Relaxed structures from a DFT study of Si on C's site next to a vacancy of C in C (Fd-3m)

They can include metastable forms and reference structures, such as a clean host or a free molecule. Learned potentials proposed many of the starting structures, and made any amorphous part.

A periodic cell (C254Si, charge -2), relaxed in r2SCAN:
255
Lattice="-7.1201 7.1201 7.1201 7.1201 -7.1201 7.1201 7.1201 7.1201 -7.1201" pbc="T T T"
C 7.117 7.098 -7.098
C 6.23 6.216 -6.215
C 7.116 5.334 -5.331
C 5.337 7.117 -5.335
C 6.228 4.445 -4.444
C 4.447 6.228 -4.446
C 8.001 6.236 -4.446
C 6.226 8.011 -4.449
C 4.45 9.787 -4.449
C 7.118 3.559 -3.557
C 5.336 5.339 -3.556
C 3.555 7.116 -3.556
C 7.113 7.125 -3.559
C 5.338 8.899 -3.559
C 3.563 10.674 -3.559
C 6.228 2.671 -2.669
C 9.788 2.675 -2.665
C 4.445 4.449 -2.668
C 8.004 4.453 -2.667
C 6.225 6.231 -2.667
C 4.447 8.008 -2.667
C 2.67 9.786 -2.667
C 7.118 1.783 -1.78
C 5.336 3.562 -1.778
C 8.895 3.563 -1.777
C 3.551 5.337 -1.778
C 7.116 5.342 -1.778
C 5.337 7.121 -1.775
C 3.56 8.898 -1.775
C 1.781 10.677 -1.778
C 10.653 1.769 -1.736
C 6.228 0.896 -0.894
C 9.767 0.892 -0.868
C 4.445 2.672 -0.89
C 8.004 2.672 -0.886
C 11.526 2.681 -0.864
C 2.653 4.441 -0.898
C 6.226 4.454 -0.886
C 9.779 4.455 -0.884
C 4.447 6.233 -0.882
C 8.006 6.233 -0.89
C 2.672 8.008 -0.882
C 0.893 9.787 -0.886
C 2.672 11.567 -0.89
C 0.894 13.34 -0.884
C 3.56 0.003 -0.002
C 7.116 0.008 -0.005
C 10.674 -0.005 0.011
C 1.768 1.775 -0.011
C 5.336 1.784 -0.001
C 8.885 1.779 0.015
C 12.454 1.775 0.002
C 3.551 3.562 -0.002
C 7.116 3.561 0.002
C 10.657 3.558 0.022
C 1.774 5.336 -0.004
C 5.34 5.347 0.008
C 8.895 5.341 0.002
C 3.567 7.129 0.017
C 1.786 8.901 0.008
C 0 10.677 0.002
C 1.78 12.456 0.002
C 2.668 -0.886 0.889
C 6.23 -0.876 0.876
C 9.788 -0.891 0.894
C 0.887 0.885 0.892
C 4.447 0.893 0.889
C 8.001 0.893 0.896
C 11.566 0.887 0.894
C 2.662 2.669 0.883
C 6.225 2.673 0.892
C 9.774 2.671 0.905
C 0.88 4.441 0.874
C 8.006 4.449 0.893
C 4.447 4.458 0.893
C 2.673 6.235 0.895
C 6.234 6.241 0.901
C 0.897 8.008 0.893
C 4.468 8.029 0.919
C -0.888 9.786 0.892
C 2.68 9.795 0.901
C 0.888 11.567 0.893
C 3.554 -1.77 1.775
C 7.117 -1.758 1.759
C 10.68 -1.783 1.784
C 1.776 0.003 1.781
C 5.337 0.005 1.777
C 8.896 0.001 1.784
C -0.004 1.78 1.778
C 3.555 1.783 1.777
C 7.113 1.781 1.785
C 10.676 1.778 1.785
C 1.776 3.562 1.773
C 5.337 3.564 1.781
C 8.893 3.557 1.789
C 0.001 5.337 1.773
C 7.124 5.338 1.783
C 3.567 5.356 1.789
C -1.778 7.116 1.777
C 1.795 7.129 1.789
C 5.371 7.157 1.818
C 0.003 8.898 1.781
C 3.596 8.932 1.818
C -1.781 10.674 1.785
C 1.777 10.685 1.783
C 2.647 -2.648 2.672
C 4.446 -0.886 2.668
C 8.007 -0.888 2.665
C 2.667 0.893 2.669
C 6.226 0.891 2.671
C 9.787 0.889 2.674
C 0.888 2.672 2.666
C 4.447 2.673 2.669
C 8.004 2.669 2.676
C -0.889 4.449 2.666
C 9.795 4.442 2.674
C 2.672 4.458 2.668
C 6.229 4.453 2.673
C -2.668 6.228 2.669
C 0.897 6.233 2.668
C 4.468 6.259 2.689
C -0.888 8.008 2.669
C 2.698 8.029 2.689
C -2.67 9.787 2.671
C 0.892 9.79 2.673
C 3.533 -3.517 3.549
C 1.764 -1.766 3.559
C 5.334 -1.779 3.556
C 8.888 -1.791 3.556
C 3.556 0.005 3.558
C 7.116 -0.003 3.56
C 1.777 1.784 3.558
C 5.338 1.781 3.56
C 8.898 1.777 3.564
C 0.001 3.562 3.558
C 3.56 3.564 3.558
C 7.118 3.559 3.563
C -1.777 5.339 3.558
C 1.786 5.347 3.562
C 5.345 5.347 3.567
C -3.556 7.117 3.558
C 0.003 7.121 3.558
C 3.596 7.157 3.593
C -1.78 8.899 3.56
C 1.786 8.906 3.567
C 7.972 -2.707 4.418
C 6.223 -0.897 4.444
C 9.782 -0.897 4.449
C 0.884 0.896 4.45
C 4.45 0.891 4.448
C -0.89 2.671 4.45
C 2.67 2.673 4.447
C -2.665 4.445 4.45
C 0.893 4.454 4.447
C -0.888 6.231 4.447
C -2.67 8.011 4.448
C 4.406 -2.644 4.462
C 2.654 -0.876 4.452
C 8.008 0.886 4.453
C 6.23 2.669 4.451
C 8.012 4.445 4.453
C 4.451 4.453 4.451
C -4.437 6.216 4.452
C 2.68 6.241 4.455
C 6.234 6.229 4.455
C 0.892 8.013 4.451
C 4.456 8.018 4.559
C 5.231 -3.568 5.333
C 8.87 -3.579 5.322
C 3.537 -1.758 5.339
C 7.1 -1.809 5.322
C 1.773 0.008 5.337
C 5.339 -0.003 5.338
C 8.896 -0.008 5.343
C -0.002 1.783 5.34
C 3.563 1.781 5.335
C 7.121 1.777 5.342
C -1.778 3.559 5.34
C 1.781 3.561 5.337
C 5.342 3.559 5.34
C -3.553 5.334 5.337
C 0 5.342 5.337
C 3.561 5.338 5.346
C 7.122 5.336 5.343
C -5.319 7.098 5.339
C -1.781 7.125 5.335
C 1.777 7.122 5.346
C -3.564 8.9 5.338
C 5.328 7.094 5.384
C 7.972 -4.482 6.193
C 6.197 -2.707 6.193
C 4.444 -0.888 6.228
C 8 -0.906 6.222
C -0.891 0.892 6.233
C 2.675 0.893 6.222
C 6.231 0.886 6.23
C -2.669 2.67 6.233
C 0.892 2.672 6.226
C 4.455 2.669 6.226
C 2.672 4.449 6.227
C 6.231 4.445 6.234
C -0.889 4.453 6.226
C -2.668 6.236 6.222
C 0.888 6.233 6.227
C -4.449 8.005 6.228
C 4.451 6.208 6.252
C 6.24 7.967 6.256
C 7.1 -3.579 7.092
C 5.334 -1.791 7.11
C 0.004 0.002 7.119
C 3.562 0.001 7.118
C 7.121 -0.008 7.118
C -1.775 1.786 7.128
C 1.793 1.779 7.106
C 5.343 1.777 7.119
C -3.559 3.565 7.119
C 0.002 3.563 7.117
C 3.567 3.557 7.115
C 1.78 5.341 7.116
C 5.338 5.326 7.135
C -1.782 5.355 7.106
C 6.223 -4.456 8.003
C 4.444 -2.672 8.012
C 2.673 -0.891 8.009
C 6.228 -0.897 8.003
C 0.911 0.892 7.989
C 4.452 0.889 8.009
C -0.886 2.675 8.009
C 2.683 2.671 7.996
C 4.452 4.442 8.016
C -2.67 4.472 7.989
C 0.894 4.455 8
C 5.339 -3.563 8.898
C 3.562 -1.783 8.901
C 1.789 -0.005 8.895
C 0.042 1.769 8.875
C 3.564 1.778 8.897
C -1.792 3.603 8.875
C 1.801 3.558 8.879
C 0.914 2.681 9.747
C -0.88 4.476 9.747
C 0.911 -0.912 9.792
C -0.783 0.898 9.798
C 2.672 0.887 9.788
C -2.664 2.778 9.798
C 2.671 4.448 9.785
C -0.009 3.552 10.572
C 1.793 -1.794 10.68
C 0.042 -0.026 10.669
C 1.78 1.775 10.676
C 3.556 3.558 10.68
Si -1.336 2.225 11.126
C 0.914 0.847 11.582
C 2.661 2.664 11.564
C -0.009 1.672 12.453
